Relaxed structures from a DFT study of these cases:
- bis(cyclopentadienyl)dihydridomolybdenum adsorbed on a full inhibitor layer of butanethiol (bound by BuSH → C4H9S* + ½ H2; 5.9 per nm²) on bare Mo(110)
- the reaction MoCp2H2 → MoH(C5H5)2* + H* (MoCp2H2 = bis(cyclopentadienyl)dihydridomolybdenum) at a full inhibitor layer of butanethiol (bound by BuSH → C4H9S* + ½ H2; 5.9 per nm²) on bare Mo(110)
- the reaction MoCp2H2 → C10H11Mo* + H* (by C-H scission; MoCp2H2 = bis(cyclopentadienyl)dihydridomolybdenum) at a full inhibitor layer of butanethiol (bound by BuSH → C4H9S* + ½ H2; 5.9 per nm²) on bare Mo(110)
- the reaction [C4H9S]* + MoCp2H2 → H* + [C4H9S]MoH(C5H5)2 (MoCp2H2 = bis(cyclopentadienyl)dihydridomolybdenum) at a full inhibitor layer of butanethiol (bound by BuSH → C4H9S* + ½ H2; 5.9 per nm²) on bare Mo(110)
- bis(cyclopentadienyl)dihydridomolybdenum adsorbed on a full inhibitor layer of butanethiol (bound by BuSH → C4H9S* + ½ H2; 5.9 per nm²), less one molecule per cell, on bare Mo(110)
- the reaction [C4H9S]* + MoCp2H2 → H* + [C4H9S]MoH(C5H5)2* (MoCp2H2 = bis(cyclopentadienyl)dihydridomolybdenum) at a full inhibitor layer of butanethiol (bound by BuSH → C4H9S* + ½ H2; 5.9 per nm²), less one molecule per cell, on bare Mo(110)
- the reaction MoCp2H2 → C10H11Mo* + H* (by C-H scission; MoCp2H2 = bis(cyclopentadienyl)dihydridomolybdenum) at a full inhibitor layer of butanethiol (bound by BuSH → C4H9S* + ½ H2; 5.9 per nm²), less one molecule per cell, on bare Mo(110)
- the reaction MoCp2H2 → MoH(C5H5)2* + H* (MoCp2H2 = bis(cyclopentadienyl)dihydridomolybdenum) at a full inhibitor layer of butanethiol (bound by BuSH → C4H9S* + ½ H2; 5.9 per nm²), less one molecule per cell, on bare Mo(110)

They can include metastable forms and reference structures, such as a clean host or a free molecule. Learned potentials proposed many of the starting structures, and made any amorphous part.

A slab (C42H84Mo89S8), relaxed in r2SCAN+rVV10 with the first 44 atoms held:
223
Lattice="12.9631 0 0 -6.1003 11.8623 0 0 0 32.5" pbc="T T F"
Mo 6.482 0 6
Mo 9.15 0.539 6
Mo 11.819 1.078 6
Mo 1.525 1.618 6
Mo 4.194 2.157 6
Mo 6.863 2.696 6
Mo 9.532 3.235 6
Mo -0.762 3.774 6
Mo 1.906 4.314 6
Mo 4.575 4.853 6
Mo 7.244 5.392 6
Mo -3.05 5.931 6
Mo -0.381 6.47 6
Mo 2.288 7.01 6
Mo 4.957 7.549 6
Mo 7.625 8.088 6
Mo -2.669 8.627 6
Mo 0 9.166 6
Mo 2.669 9.706 6
Mo 5.338 10.245 6
Mo -4.957 10.784 6
Mo -2.288 11.323 6
Mo 0 0 8.223
Mo 2.669 0.539 8.223
Mo 5.338 1.078 8.223
Mo 8.007 1.618 8.223
Mo 10.676 2.157 8.223
Mo 0.381 2.696 8.223
Mo 3.05 3.235 8.223
Mo 5.719 3.774 8.223
Mo 8.388 4.314 8.223
Mo -1.906 4.853 8.223
Mo 0.763 5.392 8.223
Mo 3.431 5.931 8.223
Mo 6.1 6.47 8.223
Mo 8.769 7.01 8.223
Mo -1.525 7.549 8.223
Mo 1.144 8.088 8.223
Mo 3.813 8.627 8.223
Mo 6.482 9.166 8.223
Mo -3.813 9.706 8.223
Mo -1.144 10.245 8.223
Mo 1.525 10.784 8.223
Mo 4.194 11.323 8.223
Mo 9.16 0.535 10.443
Mo 1.533 1.608 10.439
Mo 4.191 2.16 10.446
Mo 6.838 2.721 10.419
Mo 1.883 4.331 10.434
Mo -0.391 6.469 10.437
Mo 4.938 7.563 10.444
Mo -2.662 8.621 10.432
Mo 5.351 10.23 10.442
Mo 0.398 11.84 10.428
Mo 11.819 1.085 10.453
Mo 9.551 3.236 10.456
Mo -0.764 3.774 10.477
Mo 4.567 4.853 10.489
Mo 7.214 5.388 10.452
Mo 9.899 5.923 10.451
Mo 2.292 6.995 10.464
Mo 7.642 8.101 10.48
Mo 0.02 9.169 10.456
Mo 2.653 9.707 10.455
Mo -4.951 10.805 10.455
Mo -2.32 11.319 10.453
Mo 8.008 1.616 12.517
Mo 5.369 1.022 12.555
Mo 0.395 2.717 12.62
Mo 3.015 3.199 12.561
Mo 8.311 4.287 12.604
Mo 6.104 6.417 12.621
Mo 8.748 7.013 12.597
Mo -1.535 7.545 12.562
Mo 1.132 8.114 12.605
Mo 3.849 8.57 12.63
Mo 6.469 9.162 12.644
Mo -1.068 10.26 12.585
Mo 4.248 11.305 12.55
Mo -6.088 11.855 12.587
Mo 2.699 0.557 12.717
Mo -1.905 4.885 12.683
Mo 0.749 5.387 12.708
Mo 3.375 5.912 12.669
Mo 10.735 2.098 12.764
Mo 5.649 3.715 12.774
Mo -3.784 9.706 12.759
Mo 1.612 10.844 12.762
H 9.812 3.589 13.507
H -0.784 2.297 14.153
H 10.08 5.58 14.33
S 9.11 0.582 14.369
S 4.299 2.207 14.381
S 0.329 9.614 14.423
S 6.883 5.045 14.452
S -3.041 8.133 14.455
S -4.628 11.191 14.48
S 5.261 8.366 14.618
S 1.976 5.146 14.852
Mo -0.356 3.969 14.979
C -2.159 5.159 15.086
H 1.81 7.497 15.266
H -0.711 6.837 15.367
H 1.244 2.253 15.496
H 9.724 3.299 15.707
C -1.119 5.91 15.731
H 5.565 10.487 15.784
C 10.471 4.042 15.931
C 1.918 6.65 15.946
H -2.769 10.988 15.929
H 7.949 1.882 15.963
C 5.052 9.559 16.043
H 12.118 0.74 16.143
C 8.413 0.897 16.068
H 9.084 6.588 16.082
H 4.015 6.822 16.117
C -3.71 7.664 16.136
H 3.977 9.758 16.086
C -0.151 10.06 16.149
H -0.283 11.144 16.114
C -3.757 11.416 16.109
H 7.615 0.161 16.158
H 2.429 0.633 16.217
C 4.253 2.66 16.189
H 4.724 3.641 16.204
C 6.544 5.45 16.235
H 8.284 8.161 16.197
H -1.14 9.612 16.249
H 5.46 5.397 16.33
H 6.82 6.502 16.315
C 0.641 2.38 16.403
H 3.192 2.795 16.387
H 1.027 6.594 16.559
C -0.3 1.379 16.823
C 3.154 6.846 16.788
C -0.791 5.21 16.924
C -1.646 4.09 17.044
H 5.943 1.614 17.051
H 10.152 1.591 17.124
H 8.335 4.605 17.066
H -1.768 7.675 17.055
H 4.422 0.744 17.169
C 9.367 0.843 17.236
C 4.87 1.738 17.224
H 6.927 3.571 17.217
H 3.109 7.871 17.177
H 1.757 10.032 17.166
C 7.26 4.613 17.272
C -2.782 7.993 17.295
H 0.842 8.539 17.302
C 5.563 8.933 17.333
H 6.654 8.957 17.348
C 0.744 9.627 17.29
H -4.478 9.749 17.266
C -4.451 10.833 17.319
H 3.774 11.736 17.27
H 5.29 7.878 17.362
H -5.48 11.181 17.353
H -2.736 9.068 17.462
C 1.153 2.975 17.613
H 3.364 4.867 17.6
H -0.033 5.453 17.648
H 1.856 3.79 17.654
H -1.572 3.349 17.824
C 3.38 5.899 17.956
C -0.382 1.404 18.2
H 4.397 6.065 18.322
H 8.034 2.019 18.425
H 9.667 6.215 18.36
C 8.585 1.078 18.526
H 3.938 9.7 18.513
H 7.828 0.296 18.617
H 2.365 0.507 18.621
C 4.611 2.343 18.612
H 5.065 3.337 18.647
C -3.21 7.285 18.574
C 5.029 9.602 18.594
C 0.137 10.1 18.608
H -2.692 10.956 18.56
H -0.02 11.18 18.555
C -3.74 11.277 18.595
C 0.521 2.397 18.693
H 3.533 2.499 18.717
C 7.029 5.175 18.677
H 7.264 6.242 18.662
H -0.859 9.662 18.705
H 5.423 10.62 18.662
H 11.93 0.799 18.812
H 1.382 5.983 18.842
H 5.968 5.113 18.93
H 8.753 7.627 18.864
C 2.43 6.083 19.129
H -1.23 7.188 19.449
H 8.894 4.4 19.488
H 2.557 7.076 19.568
H 6.186 1.343 19.741
H 0.659 2.665 19.734
C -2.243 7.492 19.731
H 4.613 0.55 19.841
C 9.419 1.122 19.797
C 5.11 1.521 19.793
H 10.146 1.936 19.771
C 7.838 4.476 19.761
H 4.917 7.826 19.831
C 0.962 9.75 19.836
H 1.981 10.138 19.758
H 9.97 0.189 19.942
H 7.471 3.463 19.937
H 2.619 5.344 19.912
H 6.453 8.683 19.947
C 5.373 8.819 19.854
H -4.408 9.654 19.875
C -4.398 10.746 19.859
H -5.431 11.093 19.926
H -2.204 8.539 20.039
H 1.027 8.668 19.967
H -2.538 6.901 20.601
H 8.782 1.269 20.672
H 4.906 2.042 20.731
H 7.774 5.017 20.708
H 0.516 10.168 20.742
H 5.024 9.328 20.755
H -3.872 11.087 20.754

A slab (C28H64Mo88S7), relaxed in r2SCAN+rVV10 with the first 44 atoms held:
187
Lattice="12.9631 0 0 -6.1003 11.8623 0 0 0 32.5" pbc="T T F"
Mo 6.482 0 6
Mo 9.15 0.539 6
Mo 11.819 1.078 6
Mo 1.525 1.618 6
Mo 4.194 2.157 6
Mo 6.863 2.696 6
Mo 9.532 3.235 6
Mo -0.762 3.774 6
Mo 1.906 4.314 6
Mo 4.575 4.853 6
Mo 7.244 5.392 6
Mo -3.05 5.931 6
Mo -0.381 6.47 6
Mo 2.288 7.01 6
Mo 4.957 7.549 6
Mo 7.625 8.088 6
Mo -2.669 8.627 6
Mo 0 9.166 6
Mo 2.669 9.706 6
Mo 5.338 10.245 6
Mo -4.957 10.784 6
Mo -2.288 11.323 6
Mo 0 0 8.223
Mo 2.669 0.539 8.223
Mo 5.338 1.078 8.223
Mo 8.007 1.618 8.223
Mo 10.676 2.157 8.223
Mo 0.381 2.696 8.223
Mo 3.05 3.235 8.223
Mo 5.719 3.774 8.223
Mo 8.388 4.314 8.223
Mo -1.906 4.853 8.223
Mo 0.763 5.392 8.223
Mo 3.431 5.931 8.223
Mo 6.1 6.47 8.223
Mo 8.769 7.01 8.223
Mo -1.525 7.549 8.223
Mo 1.144 8.088 8.223
Mo 3.813 8.627 8.223
Mo 6.482 9.166 8.223
Mo -3.813 9.706 8.223
Mo -1.144 10.245 8.223
Mo 1.525 10.784 8.223
Mo 4.194 11.323 8.223
Mo 9.144 0.534 10.443
Mo 11.806 1.074 10.445
Mo 4.183 2.156 10.446
Mo 6.838 2.718 10.442
Mo 9.538 3.217 10.439
Mo 1.884 4.331 10.415
Mo -0.352 6.476 10.449
Mo 2.318 6.994 10.422
Mo 4.961 7.571 10.44
Mo -2.646 8.595 10.437
Mo 5.358 10.225 10.435
Mo -2.318 11.338 10.434
Mo 0.397 11.838 10.422
Mo 1.511 1.63 10.474
Mo -0.782 3.772 10.474
Mo 4.585 4.864 10.503
Mo 7.236 5.386 10.485
Mo -3.038 5.938 10.48
Mo 7.617 8.084 10.469
Mo 0.008 9.162 10.463
Mo 2.648 9.711 10.456
Mo -4.944 10.79 10.463
Mo 7.958 1.6 12.536
Mo 12.939 0.045 12.611
Mo 5.336 1.038 12.553
Mo 0.345 2.708 12.582
Mo 2.967 3.265 12.602
Mo 8.383 4.307 12.647
Mo -1.873 4.855 12.594
Mo 0.756 5.404 12.581
Mo 3.391 5.912 12.573
Mo 1.17 8.064 12.609
Mo 3.819 8.585 12.605
Mo -3.827 9.724 12.585
Mo -1.134 10.245 12.555
Mo 4.213 11.311 12.552
Mo 10.645 2.139 12.69
Mo 6.14 6.461 12.727
Mo 8.821 7.036 12.655
Mo -1.54 7.529 12.746
Mo 6.49 9.168 12.652
Mo 2.672 0.559 12.758
Mo 5.628 3.7 12.762
Mo 1.56 10.801 12.763
H 10.015 3.734 13.722
S 9.163 0.56 14.343
S 4.149 2.124 14.335
S 0.247 9.431 14.347
S 6.88 4.907 14.419
S 5.218 8.149 14.523
S -4.623 11.019 14.451
S -2.935 7.542 14.763
H 9.847 5.209 15.39
H -2.718 10.766 15.792
C -2.896 6.125 15.943
H 6.085 9.921 15.93
H 11.502 0.232 15.99
H 11.163 1.941 15.969
H -0.784 5.761 16.041
C 5.312 9.168 16.095
H 4.341 9.669 16.134
C -3.744 10.989 16.094
C 9.426 0.708 16.183
C 4.228 2.225 16.185
C 6.694 5.171 16.232
C 0.376 9.425 16.185
H 1.026 7.39 16.263
H 2.333 8.549 16.306
H 4.816 0.177 16.422
H 6.152 1.294 16.371
H 4.575 3.237 16.407
H 5.618 5.233 16.414
H 7.12 6.161 16.4
H 2.305 0.134 16.513
C 10.883 1.002 16.465
H 8.76 1.506 16.521
H 3.196 2.131 16.531
H -4.41 9.003 16.509
H -0.645 9.252 16.536
H 0.684 10.434 16.47
H 9.238 6.319 16.632
H 3 11.62 16.619
C -1.607 5.997 16.726
C 1.322 8.357 16.685
C 5.137 1.163 16.766
H 8.425 4.032 16.783
H 6.919 3.144 16.908
C 7.376 4.122 17.083
C -4.253 9.938 17.057
H -1.364 6.955 17.206
H -1.96 3.959 17.289
H 4.944 7.423 17.282
H 6.604 7.98 17.33
C 5.565 8.324 17.326
H -5.216 10.237 17.48
H 0.114 2.129 17.662
H -2.303 9.369 17.724
H 0.281 0.382 17.8
C -1.747 4.911 17.788
C 11.204 1.081 17.954
H 0.359 4.517 18.093
C -0.263 1.248 18.186
C 1.326 8.282 18.209
C -3.243 9.702 18.176
C 5.142 1.202 18.291
H 1.85 6.189 18.326
H 10.657 1.915 18.406
H -2.625 5.138 18.406
H 3.227 7.277 18.393
H 7.073 0.241 18.53
H 10.847 0.174 18.455
H 5.448 2.199 18.628
C 7.292 4.479 18.566
H 0.296 8.151 18.564
C 5.283 9.067 18.63
H 1.669 9.237 18.625
H 4.246 9.425 18.624
H -0.398 11.001 18.646
H 4.117 1.065 18.654
C -0.527 4.768 18.682
H 7.723 5.477 18.716
C 2.196 7.145 18.72
H -3.956 7.727 18.705
H 5.911 9.964 18.683
H -3.023 10.651 18.681
C 6.049 0.142 18.902
H 6.239 4.562 18.86
H -0.022 1.354 19.246
H 9.072 3.434 19.22
H -0.321 5.701 19.212
C -3.708 8.673 19.195
H 7.605 2.467 19.32
H -0.664 3.982 19.427
C 8.007 3.473 19.457
H -4.599 9.02 19.721
H 2.193 7.085 19.81
H 4.862 7.327 19.857
H 6.55 7.818 19.87
C 5.525 8.194 19.855
H -2.937 8.469 19.942
H 6.081 0.218 19.991
H 7.909 3.732 20.513
H 5.355 8.746 20.782
